Monoclinic MnAg10 from first principles

MnAg10 was built from MnPd10 (C2/m; itself a constructed crystal) by replacing Pd by Ag.

Structure relaxed by PBEsol in the program VASP. Relaxed separately: the machine-learned potential PET-OMat-S.

Computing times, on virtual CPUs of a shared Intel Xeon server
Method | k-points | One run
PBEsol (VASP) | 8×5×8 | 2.6 min on 12 CPUs
r2SCAN (VASP) | 8×5×8 | 7.9 min on 16 CPUs
PET-OMat-S | n/a | under 1 s on 1 CPU
One run is the wall time to compute the 11-atom cell from scratch, at fixed geometry with those k-points, plus any analysis of its bands, orbitals and charges, which differs between methods.

The formation energy's elemental references include antiferromagnetic fcc Mn. The density of states is a broadened average over interpolated bands, and can be 20% or more from the value at the Fermi level itself. The spins were started parallel, and another order may lie lower.

The crystal is monoclinic (C2/m). Its primitive cell in extended XYZ format, in Å:
11
Lattice="0 4.0173 0 -1.6911 0 6.1733 7.2975 -2.0086 -0.0113" pbc="T T T"
Mn 0 0 0
Ag 0.554 0 2.782
Ag 5.052 2.009 3.38
Ag 1.1 0 5.617
Ag 4.507 2.009 0.545
Ag 3.376 0 2.245
Ag 2.231 2.009 3.917
Ag 3.945 0 5.06
Ag 1.662 2.009 1.102
Ag 6.187 0 1.655
Ag -0.58 2.009 4.507

Formation energy (eV/atom): PBEsol gives 0.066, PET-OMat-S gives 0.044
Spin moment per atom (μB): PBEsol gives 0.38
Volume per atom (Å³): PBEsol gives 16.45, PET-OMat-S gives 17.60
Bulk modulus (GPa): PET-OMat-S gives 85
Density of states within 0.4 eV of E_F (states/eV per atom): PBEsol gives 0.31

It has no band gap in PBEsol, and the states at the Fermi level are mainly Ag d, Ag p and Mn d.

At 0 K, PET-OMat-S finds no imaginary vibration in a supercell of 44 atoms. In PBEsol it is unstable against its elements.